Relaxed point defects in VFO2 (Cc)

Each is one defect in a periodic cell, named by the atoms that it adds and removes. Nearby atoms may have rearranged, and its site needn't be the most stable one. Unless it was free, the lattice is the bulk crystal's, which may come from another functional.

One O vacancy (F16O31V16, charge +2), loosely relaxed in r2SCAN:
63
Lattice="0 9.9534 0 2.8028 4.9767 8.4308 9.2357 4.9767 -0.0617" pbc="T T T"
V 4.768 4.145 -0.004
V 9.025 6.145 0.181
V 4.394 8.784 0.211
V 9.053 11.149 0.19
O 8.263 4.754 0.622
O 8.3 9.757 0.641
O 3.656 7.426 0.723
F 1.544 5.737 1.022
F 6.076 8.305 0.99
F 6.069 13.185 1.03
F 1.494 10.647 1.093
O 3.916 10.013 1.239
O 3.951 4.712 1.291
O 8.538 7.234 1.303
O 8.594 12.234 1.336
V 7.425 8.762 2.308
V 7.462 13.708 2.337
V 2.793 6.215 2.372
V 2.769 11.1 2.439
O 2.087 2.601 2.729
O 6.728 5.158 2.786
O 6.713 10.17 2.797
O 2.067 7.611 2.866
F 4.518 6.64 3.088
F 9.153 9.141 3.109
F 4.48 11.643 3.097
F 9.178 14.148 3.149
O 6.939 7.672 3.428
O 2.328 5.119 3.492
O 6.988 12.633 3.479
O 2.316 10.1 3.657
V 5.818 6.149 4.423
V 10.416 8.628 4.442
V 5.797 11.113 4.421
V 10.5 13.665 4.433
O 9.651 12.167 4.834
O 5.055 9.715 4.874
O 5.081 14.7 4.869
O 9.691 17.158 4.897
F 2.897 13.176 5.232
F 2.871 8.155 5.319
F 7.519 10.664 5.325
F 7.548 15.726 5.255
O 5.343 7.229 5.567
O 9.936 9.675 5.601
O 5.35 12.198 5.565
O 9.987 14.637 5.613
V 8.921 11.452 6.285
V 4.203 13.739 6.537
V 4.262 8.726 6.593
V 8.818 16.28 6.555
O 8.077 12.688 6.894
O 3.453 5.179 7.001
O 3.505 10.122 7.027
O 8.007 7.656 7.163
F 6.016 9.169 7.334
F 10.535 11.722 7.253
F 5.947 14.201 7.284
F 10.528 16.68 7.306
O 8.428 15.112 7.631
O 3.814 7.651 7.746
O 3.763 12.655 7.685
O 8.468 10.345 7.809

One O vacancy (F16O31V16, charge +1, atomic moments summing to 1 μB), loosely relaxed in r2SCAN:
63
Lattice="0 9.9534 0 2.8028 4.9767 8.4308 9.2357 4.9767 -0.0617" pbc="T T T"
V 4.752 4.125 -0.021
V 9.03 6.164 0.19
V 4.414 8.732 0.195
V 9.038 11.137 0.182
O 8.272 4.764 0.622
O 8.283 9.744 0.631
O 3.655 7.387 0.716
F 1.52 5.719 1.028
F 6.082 8.269 1.022
F 6.084 13.187 1.01
F 1.512 10.655 1.084
O 3.928 9.968 1.224
O 3.918 4.671 1.283
O 8.562 7.234 1.343
O 8.577 12.22 1.327
V 7.432 8.752 2.32
V 7.458 13.725 2.326
V 2.789 6.204 2.361
V 2.8 11.098 2.43
O 2.103 2.592 2.75
O 6.708 5.171 2.774
O 2.066 7.601 2.845
O 6.714 10.161 2.787
F 4.515 6.636 3.08
F 9.155 9.169 3.108
F 4.517 11.634 3.074
F 9.158 14.172 3.092
O 2.332 5.117 3.497
O 6.948 7.674 3.455
O 6.977 12.647 3.461
O 2.372 10.09 3.638
V 5.809 6.139 4.421
V 10.414 8.646 4.449
V 5.821 11.115 4.436
V 10.469 13.69 4.418
O 5.064 4.739 4.862
O 5.06 9.722 4.876
O 9.681 12.196 4.87
O 9.663 17.185 4.876
F 2.882 8.16 5.345
F 7.499 10.696 5.294
F 2.885 13.17 5.255
F 7.518 15.702 5.267
O 5.328 7.217 5.562
O 9.938 9.683 5.617
O 5.329 12.208 5.557
O 9.94 14.703 5.576
V 8.932 11.48 6.318
V 4.207 13.726 6.547
V 8.821 16.254 6.544
V 4.233 8.724 6.581
O 3.474 5.174 7.01
O 3.496 10.13 7.03
O 8.106 12.736 6.965
O 8.016 7.654 7.131
F 6.001 9.157 7.302
F 10.59 11.741 7.299
F 5.949 14.183 7.281
F 10.533 16.688 7.294
O 3.765 12.65 7.703
O 8.444 15.138 7.669
O 3.828 7.661 7.765
O 8.417 10.341 7.816

One V vacancy (F16O32V15, charge -5), loosely relaxed in r2SCAN:
63
Lattice="0 9.9534 0 2.8028 4.9767 8.4308 9.2357 4.9767 -0.0617" pbc="T T T"
V 9.105 11.086 0.198
V 4.389 3.712 0.292
V 4.418 8.629 0.264
O 8.244 9.672 0.547
O 3.512 2.358 0.648
O 3.608 7.257 0.693
O 8.068 14.157 0.777
F 6.095 8.188 1.018
F 1.593 5.529 1.056
F 1.577 10.561 1.142
F 5.901 13.116 1.1
O 3.948 4.814 1.442
O 3.984 9.736 1.4
O 8.862 11.928 1.54
O 8.547 7.319 1.647
V 7.677 8.546 2.183
V 2.698 11.217 2.322
V 7.559 14.089 2.313
V 2.782 6.249 2.387
O 6.685 5.562 2.664
O 6.702 10.361 2.745
O 1.934 2.664 2.801
O 1.961 7.628 2.786
F 4.44 11.755 3.015
F 4.422 6.896 3.102
F 9.178 9.322 3.171
F 9.208 14.431 3.234
O 7.012 12.839 3.369
O 6.903 7.903 3.522
O 2.387 5.18 3.573
O 2.416 10.153 3.572
V 5.986 11.146 4.069
V 5.882 6.262 4.301
O 5.096 4.873 4.538
V 10.448 8.589 4.459
V 10.481 13.708 4.476
O 5.177 9.888 4.791
O 9.663 12.331 4.849
O 9.571 7.242 4.873
F 2.904 8.156 5.249
F 7.618 10.778 5.214
F 2.807 12.877 5.217
F 7.523 15.672 5.269
O 5.377 12.406 5.42
O 5.346 7.294 5.541
O 10.008 9.688 5.591
O 10.042 14.754 5.672
O 3.575 4.895 6.534
V 4.31 8.719 6.543
V 4.343 13.414 6.49
V 8.852 11.281 6.608
V 8.815 16.25 6.584
O 3.45 10.11 6.918
O 8.03 7.675 7.017
O 8.03 12.665 7.034
F 10.447 11.706 7.23
F 5.992 9.312 7.322
F 5.924 14.164 7.409
F 10.463 16.724 7.424
O 8.353 10.167 7.72
O 8.337 15.159 7.713
O 3.964 7.763 7.771
O 3.748 12.481 7.769

One V vacancy (F16O32V15, charge -4, atomic moments summing to 0.9 μB), loosely relaxed in r2SCAN:
63
Lattice="0 9.9534 0 2.8028 4.9767 8.4308 9.2357 4.9767 -0.0617" pbc="T T T"
V 4.418 8.649 0.248
V 9.106 11.135 0.156
V 4.395 3.718 0.26
O 3.571 2.344 0.637
O 8.249 9.779 0.618
O 3.631 7.268 0.695
O 8.036 14.406 0.674
F 1.558 5.604 1.049
F 6.115 8.232 0.988
F 1.598 10.578 1.123
F 5.966 13.129 1.079
O 3.936 4.795 1.424
O 3.987 9.739 1.398
O 8.819 12.169 1.376
O 8.552 7.373 1.637
V 7.55 13.937 2.139
V 7.637 8.549 2.212
V 2.696 11.21 2.337
V 2.79 6.25 2.37
O 1.951 2.675 2.789
O 6.709 5.295 2.793
O 2.002 7.638 2.791
O 6.738 10.348 2.821
F 4.46 6.791 3.119
F 4.432 11.717 3.072
F 9.146 9.308 3.218
F 9.167 14.286 3.17
O 7.055 12.536 3.253
O 2.365 5.186 3.548
O 6.832 7.815 3.483
O 2.361 10.156 3.577
V 5.922 11.153 4.248
V 5.856 6.209 4.369
V 10.454 8.612 4.445
V 10.44 13.666 4.45
O 5.057 4.823 4.733
O 5.116 9.82 4.824
O 9.658 12.269 4.838
O 9.641 7.227 4.874
F 2.903 13.012 5.17
F 2.892 8.153 5.265
F 7.591 10.707 5.287
F 7.529 15.683 5.267
O 5.488 12.375 5.414
O 5.377 7.26 5.572
O 10.03 9.676 5.613
O 9.985 14.709 5.641
V 4.261 8.739 6.547
V 4.317 13.587 6.461
V 8.857 11.289 6.625
V 8.828 16.266 6.564
O 3.492 4.991 6.726
O 8.054 7.701 6.988
O 3.425 10.131 6.957
O 8.025 12.675 7.021
F 10.447 11.74 7.233
F 5.972 9.303 7.323
F 5.935 14.213 7.381
F 10.505 16.741 7.365
O 3.818 12.518 7.649
O 8.356 15.194 7.713
O 3.948 7.761 7.766
O 8.364 10.184 7.754

One interstitial F atom (F17O32V16, charge +1), loosely relaxed in r2SCAN:
65
Lattice="0 9.9534 0 2.8028 4.9767 8.4308 9.2357 4.9767 -0.0617" pbc="T T T"
V 4.433 3.716 0.234
V 9.015 6.255 0.236
V 4.407 8.669 0.219
V 9.023 11.109 0.226
F 1.359 8.488 0.485
O 8.298 4.833 0.634
O 3.69 2.314 0.675
O 3.707 7.254 0.677
O 8.264 9.717 0.674
F 6.115 8.245 1.042
F 1.511 10.869 1.019
F 6.142 13.232 1.011
F 1.494 5.745 1.088
O 3.906 9.749 1.347
O 8.53 12.205 1.337
O 3.967 4.776 1.398
O 8.535 7.273 1.419
V 7.405 8.793 2.328
V 7.431 13.753 2.327
V 2.832 6.271 2.377
V 2.816 11.304 2.352
O 2.092 2.754 2.832
O 6.713 5.211 2.776
O 6.664 10.183 2.77
O 2.119 7.673 2.852
F 9.104 9.232 3.119
F 4.534 11.701 3.139
F 9.155 14.166 3.077
F 4.558 6.737 3.162
O 2.384 5.207 3.544
O 6.921 7.71 3.512
O 2.324 10.214 3.473
O 6.948 12.693 3.484
V 5.907 6.297 4.421
V 10.418 8.682 4.408
V 10.443 13.656 4.413
V 5.818 11.167 4.457
O 5.093 4.794 4.852
O 9.697 7.272 4.857
O 5.09 9.754 4.904
O 9.71 12.25 4.863
F 7.528 10.748 5.22
F 7.528 15.718 5.237
F 2.937 8.283 5.269
F 2.92 13.207 5.315
O 5.39 7.251 5.622
O 9.977 9.746 5.574
O 5.314 12.226 5.608
O 9.965 14.728 5.56
V 4.333 13.95 6.29
V 8.837 11.285 6.535
V 4.202 8.851 6.589
V 8.866 16.254 6.563
O 3.541 5.231 6.962
O 8.109 7.701 6.991
O 3.471 10.255 7.042
O 8.101 12.688 6.985
F 10.558 11.727 7.323
F 5.961 14.209 7.26
F 10.58 16.681 7.32
F 5.919 9.237 7.353
O 3.712 7.764 7.713
O 8.362 10.213 7.681
O 3.871 12.709 7.741
O 8.391 15.185 7.707

One interstitial F atom (F17O32V16, charge -1), loosely relaxed in r2SCAN:
65
Lattice="0 9.9534 0 2.8028 4.9767 8.4308 9.2357 4.9767 -0.0617" pbc="T T T"
V 4.484 3.714 0.242
V 9.006 6.279 0.155
V 4.39 8.658 0.223
V 9.028 11.211 0.177
F 1.819 3.618 0.288
O 3.671 7.236 0.669
O 3.852 12.204 0.696
O 8.188 4.979 0.768
O 8.168 9.939 0.786
F 1.53 10.831 0.935
F 6.128 8.212 0.974
F 6.21 13.242 0.958
F 1.458 5.813 1.095
O 8.694 7.484 1.224
O 8.694 12.455 1.192
O 4.003 4.763 1.406
O 3.948 9.697 1.404
V 2.793 6.316 2.348
V 7.408 8.749 2.314
V 2.794 11.314 2.303
V 7.454 13.755 2.339
O 2.02 7.708 2.75
O 2.075 2.763 2.776
O 6.562 5.065 2.907
O 6.527 10.023 2.878
F 4.505 6.783 3.15
F 9.081 9.261 3.146
F 9.114 14.226 3.14
F 4.493 11.682 3.157
O 7.083 12.507 3.335
O 7.056 7.538 3.367
O 2.253 10.239 3.41
O 2.335 5.246 3.509
V 10.424 8.667 4.398
V 10.475 13.637 4.441
V 5.783 6.246 4.485
V 5.796 11.146 4.461
O 9.666 7.263 4.808
O 9.689 12.241 4.873
O 4.929 4.955 5.044
F 2.914 8.305 5.035
O 4.978 9.909 5.138
F 7.517 10.667 5.216
F 2.917 13.135 5.182
F 7.482 15.668 5.256
O 5.512 12.429 5.459
O 5.475 7.438 5.565
O 9.994 9.719 5.58
O 9.98 14.73 5.574
V 8.786 11.28 6.516
V 4.192 13.621 6.543
V 8.835 16.192 6.519
V 4.313 8.666 6.945
O 7.973 12.653 6.94
O 8.153 7.661 6.97
O 3.241 9.901 7.113
O 3.236 4.833 7.158
O 3.5 7.222 7.188
F 6.199 9.272 7.215
F 10.55 16.69 7.272
F 10.399 11.773 7.363
F 5.826 14.205 7.425
O 3.896 12.329 7.53
O 8.408 10.207 7.697
O 8.342 15.14 7.685

One interstitial O atom (F16O33V16, charge -2), loosely relaxed in r2SCAN:
65
Lattice="0 9.9534 0 2.8028 4.9767 8.4308 9.2357 4.9767 -0.0617" pbc="T T T"
V 4.44 3.737 0.248
V 4.361 8.712 0.228
V 9.058 11.221 0.196
V 9.178 6.221 0.443
F 1.853 10.604 0.461
O 3.593 7.306 0.632
O 8.245 9.852 0.574
O 3.66 2.374 0.719
O 8.354 14.737 0.675
O 8.087 7.394 0.962
F 6.139 13.22 1.015
F 1.49 5.715 1.09
F 5.932 8.322 1.17
O 3.843 9.794 1.336
O 3.983 4.844 1.378
O 8.596 12.268 1.373
O 9.894 6.422 2.083
V 7.464 8.697 2.299
V 2.451 11.247 2.253
V 7.461 13.801 2.311
V 2.825 6.332 2.354
O 6.674 5.237 2.753
O 2.061 7.738 2.769
O 6.852 10.154 2.808
F 9.276 8.985 2.878
O 2.438 2.837 2.976
F 4.543 6.804 3.131
F 4.708 11.581 3.063
F 9.132 14.237 3.155
O 2.403 5.307 3.545
O 7.039 7.663 3.501
O 2.399 10.169 3.523
O 7.013 12.729 3.466
V 10.487 8.54 4.335
V 5.823 6.169 4.437
V 5.81 11.123 4.405
V 10.472 13.689 4.408
O 5.037 4.775 4.823
O 9.688 12.292 4.787
O 9.686 17.137 4.824
O 5.106 9.705 4.908
F 7.545 10.761 5.224
F 2.93 8.208 5.271
F 7.517 15.646 5.255
O 9.912 9.687 5.367
F 2.859 13.121 5.391
O 5.334 12.215 5.545
O 5.363 7.215 5.618
O 10.012 14.725 5.606
V 8.891 11.253 6.527
V 8.846 16.237 6.54
V 4.214 8.792 6.571
V 4.215 13.742 6.559
O 3.447 5.177 6.932
O 8.066 7.668 6.969
O 3.489 10.208 7.001
O 8.161 12.645 7.038
F 10.591 11.557 7.053
F 5.986 14.184 7.218
F 10.545 16.765 7.311
F 5.924 9.231 7.361
O 3.727 7.746 7.746
O 8.41 10.14 7.65
O 8.394 15.176 7.708
O 3.811 12.705 7.78

One interstitial O atom (F16O33V16, charge -1, atomic moments summing to 0.9 μB), relaxed in r2SCAN:
65
Lattice="0 9.9534 0 2.8028 4.9767 8.4308 9.2357 4.9767 -0.0617" pbc="T T T"
V 4.406 8.689 0.224
V 9.046 11.199 0.187
V 4.42 3.705 0.254
V 9.213 6.083 0.265
F 1.815 10.435 0.534
O 8.29 4.765 0.593
O 8.215 9.855 0.6
O 3.621 2.331 0.699
O 3.635 7.288 0.654
F 6.116 13.176 1.025
F 1.487 5.741 1.088
O 8.39 7.452 1.051
F 6.059 8.243 1.064
O 8.591 12.284 1.341
O 3.963 4.793 1.393
O 3.941 9.772 1.351
O 9.769 6.346 2.013
V 2.466 11.304 2.207
V 7.456 8.74 2.309
V 7.439 13.731 2.322
V 2.827 6.34 2.355
O 6.69 5.19 2.744
O 2.081 7.75 2.783
O 6.746 10.146 2.804
O 2.275 2.875 2.881
F 9.207 9.156 3.008
F 4.556 6.777 3.115
F 4.615 11.646 3.126
F 9.128 14.155 3.125
O 2.389 5.312 3.545
O 7.039 7.65 3.461
O 2.343 10.237 3.455
O 6.982 12.682 3.483
V 5.843 6.175 4.425
V 10.47 8.634 4.379
V 5.781 11.155 4.424
V 10.471 13.661 4.406
O 5.057 4.787 4.844
O 9.69 7.256 4.828
O 9.722 12.27 4.85
O 5.091 9.73 4.919
F 7.541 10.756 5.232
F 7.539 15.66 5.232
F 2.943 8.246 5.253
F 2.9 13.176 5.319
O 9.96 9.734 5.493
O 5.396 7.244 5.585
O 5.334 12.237 5.584
O 10.011 14.744 5.557
V 4.229 13.755 6.549
V 8.848 16.24 6.529
V 4.242 8.799 6.562
V 8.873 11.247 6.558
O 3.434 5.202 6.955
O 8.071 7.667 6.981
O 3.487 10.189 7.043
O 8.13 12.648 7.008
F 10.569 11.64 7.247
F 5.979 14.185 7.251
F 10.56 16.742 7.29
F 5.942 9.239 7.361
O 3.818 7.692 7.699
O 8.382 10.154 7.69
O 3.8 12.713 7.739
O 8.412 15.163 7.685

One interstitial V atom (F16O32V17, charge +5), loosely relaxed in r2SCAN:
65
Lattice="0 9.9534 0 2.8028 4.9767 8.4308 9.2357 4.9767 -0.0617" pbc="T T T"
V 9.03 5.917 0.103
V 4.459 8.57 0.115
V 9.037 11.203 0.134
V 4.465 3.658 0.151
O 3.653 7.27 0.633
O 3.736 12.202 0.552
O 8.164 14.634 0.641
O 8.513 9.623 0.666
F 6.126 8.216 1.024
F 1.475 10.497 0.978
F 1.508 5.435 1.071
F 6.133 13.17 1.078
V 0.831 3.476 1.16
O 3.934 4.735 1.3
O 8.733 7.193 1.318
O 8.534 12.132 1.34
O 3.944 9.741 1.386
V 2.994 10.988 2.16
O 1.918 2.731 2.289
V 2.904 6.154 2.424
V 7.304 8.772 2.386
V 7.369 13.751 2.368
O 6.651 5.168 2.822
O 2.091 7.537 2.788
O 6.63 10.206 2.78
F 9.145 9.158 3.046
F 9.104 14.088 3.045
F 4.451 11.748 3.142
F 4.538 6.67 3.195
O 2.358 10.212 3.423
O 2.382 5.06 3.536
O 6.873 7.734 3.556
O 6.885 12.646 3.561
V 5.893 11.338 4.404
V 10.418 13.58 4.399
V 10.436 8.696 4.493
V 5.774 6.153 4.573
O 9.74 7.244 4.796
O 5.058 9.753 4.783
O 9.691 12.188 4.885
O 5.053 14.679 4.979
F 7.494 15.71 5.236
F 2.923 8.221 5.325
F 7.449 10.757 5.306
F 2.892 13.18 5.358
O 9.949 14.686 5.503
O 9.869 9.708 5.627
O 5.299 12.213 5.63
O 5.248 7.186 5.735
V 4.413 8.998 6.175
V 8.821 16.229 6.507
V 8.846 11.273 6.56
V 4.202 13.719 6.608
O 3.579 10.185 6.916
O 8.199 7.733 6.965
O 8.104 12.722 7.036
O 3.457 5.214 7.056
F 6.021 9.231 7.195
F 10.603 11.676 7.339
F 10.6 16.599 7.292
F 5.899 14.171 7.368
O 8.435 10.246 7.744
O 8.345 15.209 7.691
O 3.78 12.639 7.796
O 4.038 7.921 8.082

One interstitial V atom (F16O32V17, charge +4, atomic moments summing to 1 μB), loosely relaxed in r2SCAN:
65
Lattice="0 9.9534 0 2.8028 4.9767 8.4308 9.2357 4.9767 -0.0617" pbc="T T T"
V 9.058 5.911 0.048
V 4.452 8.568 0.12
V 9.046 11.173 0.125
V 4.464 3.66 0.167
O 3.655 7.261 0.637
O 3.734 12.202 0.562
O 8.193 14.634 0.608
O 8.499 9.61 0.671
F 6.12 8.21 1.035
F 1.484 10.492 0.968
V 0.806 3.422 1.147
F 1.504 5.416 1.089
F 6.138 13.182 1.059
O 3.946 4.735 1.325
O 8.723 7.181 1.32
O 8.562 12.132 1.322
O 3.937 9.736 1.394
V 2.988 11.001 2.166
O 1.903 2.736 2.308
V 2.898 6.147 2.422
V 7.297 8.785 2.387
V 7.389 13.78 2.359
O 6.673 5.206 2.823
O 2.083 7.531 2.775
O 6.622 10.215 2.78
F 9.141 9.157 3.037
F 9.14 14.11 3.047
F 4.427 11.758 3.111
F 4.531 6.686 3.191
O 2.339 10.212 3.419
O 2.379 5.067 3.547
O 6.918 12.688 3.536
O 6.878 7.751 3.567
V 5.888 11.386 4.387
V 10.424 13.596 4.409
V 10.436 8.687 4.485
V 5.778 6.154 4.559
O 9.719 7.246 4.794
O 5.075 9.756 4.846
O 9.693 12.202 4.885
O 5.037 14.694 4.964
F 2.91 8.223 5.294
F 7.479 10.768 5.312
F 7.491 15.703 5.253
F 2.872 13.166 5.354
O 9.95 14.698 5.518
O 9.88 9.705 5.623
O 5.274 12.268 5.635
O 5.254 7.187 5.725
V 4.415 8.992 6.183
V 8.822 11.272 6.545
V 8.822 16.22 6.516
V 4.222 13.66 6.591
O 3.451 5.179 7.043
O 8.197 7.723 6.971
O 3.579 10.178 6.952
O 8.098 12.728 7.042
F 6.034 9.221 7.24
F 10.592 11.672 7.33
F 10.598 16.603 7.296
F 5.889 14.18 7.383
O 8.428 10.249 7.74
O 8.348 15.205 7.708
O 3.795 12.616 7.8
O 4.023 7.86 8.08

F in place of one V atom (F17O32V15, charge +2, atomic moments summing to 3.3 μB), loosely relaxed in r2SCAN:
64
Lattice="0 9.9534 0 2.8028 4.9767 8.4308 9.2357 4.9767 -0.0617" pbc="T T T"
V 4.409 3.702 0.195
V 4.433 8.659 0.211
V 8.987 11.106 0.198
O 0.769 2.918 0.566
O 8.23 9.722 0.689
O 3.628 2.379 0.775
O 3.589 7.347 0.758
O 8.283 14.663 0.787
F 1.471 5.734 1.001
F 6.174 8.153 0.984
F 8.363 6.091 1.07
F 1.732 10.47 1.13
F 6.083 13.14 1.093
O 4.018 4.891 1.276
O 8.542 12.236 1.306
O 4.17 9.799 1.368
V 7.445 13.857 2.199
V 2.792 6.235 2.326
V 7.341 8.794 2.321
V 2.816 11.068 2.364
O 6.585 5.136 2.783
O 6.584 10.125 2.825
O 2.028 2.484 2.911
O 1.967 7.544 2.891
F 9.118 9.033 2.974
F 4.467 6.746 3.193
F 4.558 11.712 3.191
F 9.078 14.223 3.175
O 2.383 5.027 3.366
O 6.948 7.61 3.409
O 7.007 12.62 3.533
O 2.486 9.965 3.555
V 6.031 11.489 4.345
V 10.44 8.586 4.351
V 10.405 13.634 4.417
V 5.783 6.247 4.478
O 5.013 4.843 4.939
O 9.63 7.26 4.91
O 4.997 9.838 4.884
O 9.573 12.286 4.891
F 7.465 10.66 5.221
F 7.478 15.688 5.2
F 2.917 13.153 5.258
F 2.886 8.158 5.375
O 9.975 9.767 5.401
O 10.026 14.762 5.548
O 5.328 7.305 5.644
O 5.427 12.311 5.627
V 4.349 9.051 6.166
V 4.232 13.764 6.506
V 8.819 16.173 6.51
V 8.917 11.221 6.573
O 3.371 5.1 7
O 3.489 10.177 7.012
O 8.019 7.55 7.064
O 7.945 12.481 7.076
F 10.446 11.741 7.214
F 5.891 9.2 7.313
F 10.515 16.643 7.33
F 5.881 14.229 7.391
O 8.467 9.993 7.616
O 8.402 14.992 7.576
O 3.717 12.68 7.72
O 3.868 7.552 7.856

F in place of one V atom (F17O32V15, charge +4, atomic moments summing to 1.7 μB), loosely relaxed in r2SCAN:
64
Lattice="0 9.9534 0 2.8028 4.9767 8.4308 9.2357 4.9767 -0.0617" pbc="T T T"
V 0.123 6.561 0.011
V 4.411 3.712 0.161
V 4.425 8.614 0.154
O 8.595 9.115 0.474
O 0.372 3.246 0.608
O 3.661 2.391 0.797
O 3.614 7.303 0.753
F 1.518 5.735 0.909
F 6.171 8.163 0.975
F 1.609 10.613 1.053
F 6.21 13.136 1.051
O 4.108 9.799 1.249
O 4.109 4.888 1.28
O 8.584 12.126 1.376
O 7.058 5.74 1.472
F 8.316 6.665 1.746
V 2.874 6.199 2.334
V 7.375 8.648 2.311
V 2.772 11.063 2.259
V 7.552 13.331 2.279
O 6.785 5.124 2.585
O 6.775 10.108 2.634
O 2.065 2.456 2.949
O 1.984 7.477 2.873
F 9.101 8.933 3.01
F 9.103 14.114 2.961
F 4.618 11.554 3.183
O 2.407 4.958 3.307
F 4.48 6.707 3.26
O 2.493 9.896 3.423
O 6.746 7.7 3.568
O 6.969 12.599 3.572
V 10.44 13.626 4.343
V 10.456 8.589 4.352
V 5.853 6.354 4.534
V 5.827 11.094 4.493
O 5.144 14.704 4.794
O 5.047 9.594 4.919
O 9.598 12.316 4.89
O 9.684 17.237 5
F 7.495 10.64 5.126
F 7.511 15.714 5.16
F 2.94 13.175 5.322
F 2.863 8.156 5.397
O 10.021 9.818 5.355
O 10.032 14.809 5.408
O 5.339 12.083 5.662
O 5.29 7.164 5.808
V 4.314 14.043 6.24
V 4.213 8.951 6.372
V 8.866 16.128 6.517
V 8.956 11.19 6.572
O 3.51 5.336 6.749
O 3.468 10.279 6.95
O 7.943 12.431 7.04
O 8.048 7.472 7.112
F 5.889 9.231 7.324
F 10.442 11.662 7.337
F 5.856 14.166 7.316
F 10.566 16.53 7.44
O 8.463 9.925 7.548
O 8.435 14.89 7.506
O 3.668 12.823 7.813
O 3.794 7.894 7.926

F in place of one V atom (F17O32V15, charge -2), loosely relaxed in r2SCAN:
64
Lattice="0 9.9534 0 2.8028 4.9767 8.4308 9.2357 4.9767 -0.0617" pbc="T T T"
V 4.434 3.74 0.212
V 4.43 8.64 0.171
O 3.704 2.336 0.647
O 8.281 9.859 0.566
O 3.658 7.265 0.658
O 8.607 13.657 0.874
F 1.519 5.654 0.998
F 6.174 8.19 0.954
F 8.228 6.456 1.126
F 1.669 10.654 1.106
O 8.542 12.281 1.116
F 6.091 13.238 1.065
O 4.051 9.719 1.348
O 3.938 4.808 1.363
O 8.868 7.604 1.66
V 2.768 6.278 2.322
V 7.416 8.679 2.313
V 2.795 11.195 2.332
V 7.431 13.83 2.356
O 1.98 7.67 2.725
O 6.81 10.191 2.736
O 2.127 2.675 2.835
O 6.591 5.246 2.761
F 9.142 9.31 3.146
F 4.603 11.644 3.058
F 4.448 6.753 3.156
F 9.093 14.362 3.222
O 2.335 5.216 3.494
O 6.845 7.688 3.491
O 2.418 10.125 3.548
O 7.052 12.714 3.498
V 5.783 6.162 4.427
V 10.429 8.63 4.38
V 5.899 11.104 4.379
V 10.441 13.683 4.407
O 5.04 4.751 4.834
O 9.627 7.236 4.783
O 5.139 9.713 4.821
O 9.654 12.278 4.764
F 7.585 10.688 5.218
F 2.897 13.114 5.236
F 7.482 15.68 5.227
F 2.891 8.141 5.272
O 5.404 12.187 5.518
O 5.303 7.215 5.613
O 9.998 9.688 5.555
O 9.997 14.707 5.61
V 4.245 8.696 6.531
V 4.219 13.716 6.519
V 8.831 16.264 6.495
V 8.902 11.3 6.563
O 3.427 5.091 6.905
O 3.431 10.176 6.882
O 8.095 7.712 6.958
O 8.036 12.672 6.954
F 10.485 11.788 7.128
F 10.555 16.724 7.173
F 5.961 9.257 7.289
F 5.925 14.216 7.333
O 8.423 10.199 7.705
O 3.819 12.592 7.696
O 8.386 15.195 7.656
O 3.905 7.798 7.787
V 11.962 16.027 8.333

F in place of one V atom (F17O32V15, charge -4), loosely relaxed in r2SCAN:
64
Lattice="0 9.9534 0 2.8028 4.9767 8.4308 9.2357 4.9767 -0.0617" pbc="T T T"
V 4.434 3.76 0.234
V 4.411 8.652 0.237
V 9.084 11.108 0.179
F 8.186 5.456 0.296
O 8.22 9.742 0.534
O 3.653 2.38 0.663
O 3.618 7.277 0.694
O 8.512 14.042 0.68
F 6.094 8.215 1.007
F 1.553 5.593 1.056
F 1.622 10.645 1.108
F 6.08 13.234 1.054
O 3.979 4.835 1.398
O 3.981 9.754 1.374
O 8.729 12.038 1.471
O 8.617 7.537 1.707
V 7.57 8.609 2.283
V 2.721 11.238 2.333
V 7.513 13.906 2.269
V 2.794 6.268 2.364
O 6.726 5.36 2.669
O 1.983 2.697 2.799
O 2 7.652 2.78
O 6.723 10.329 2.81
F 4.458 6.802 3.131
F 4.48 11.702 3.057
F 9.186 14.396 3.185
F 9.114 9.386 3.293
O 7.098 12.833 3.438
O 2.378 5.194 3.537
O 6.829 7.77 3.535
O 2.392 10.164 3.562
V 5.922 11.031 4.224
V 5.865 6.22 4.386
V 10.447 13.713 4.435
V 10.454 8.654 4.452
O 5.14 4.776 4.659
O 5.129 9.717 4.831
O 9.615 12.33 4.773
O 9.631 7.275 4.882
F 7.608 10.701 5.244
F 2.897 12.983 5.161
F 2.88 8.151 5.274
F 7.549 15.693 5.254
O 5.447 12.267 5.403
O 5.326 7.186 5.621
O 10.091 9.722 5.636
O 10.018 14.749 5.642
V 4.333 13.51 6.434
O 3.554 4.953 6.647
V 4.243 8.732 6.563
V 8.844 11.362 6.569
V 8.845 16.276 6.561
O 3.425 10.136 6.947
O 8.077 7.715 7.001
O 7.952 12.7 6.974
F 10.4 11.984 7.117
F 5.992 9.303 7.319
F 5.936 14.192 7.361
F 10.51 16.757 7.372
O 8.411 10.241 7.712
O 3.812 12.507 7.669
O 8.367 15.194 7.698
O 3.961 7.793 7.819
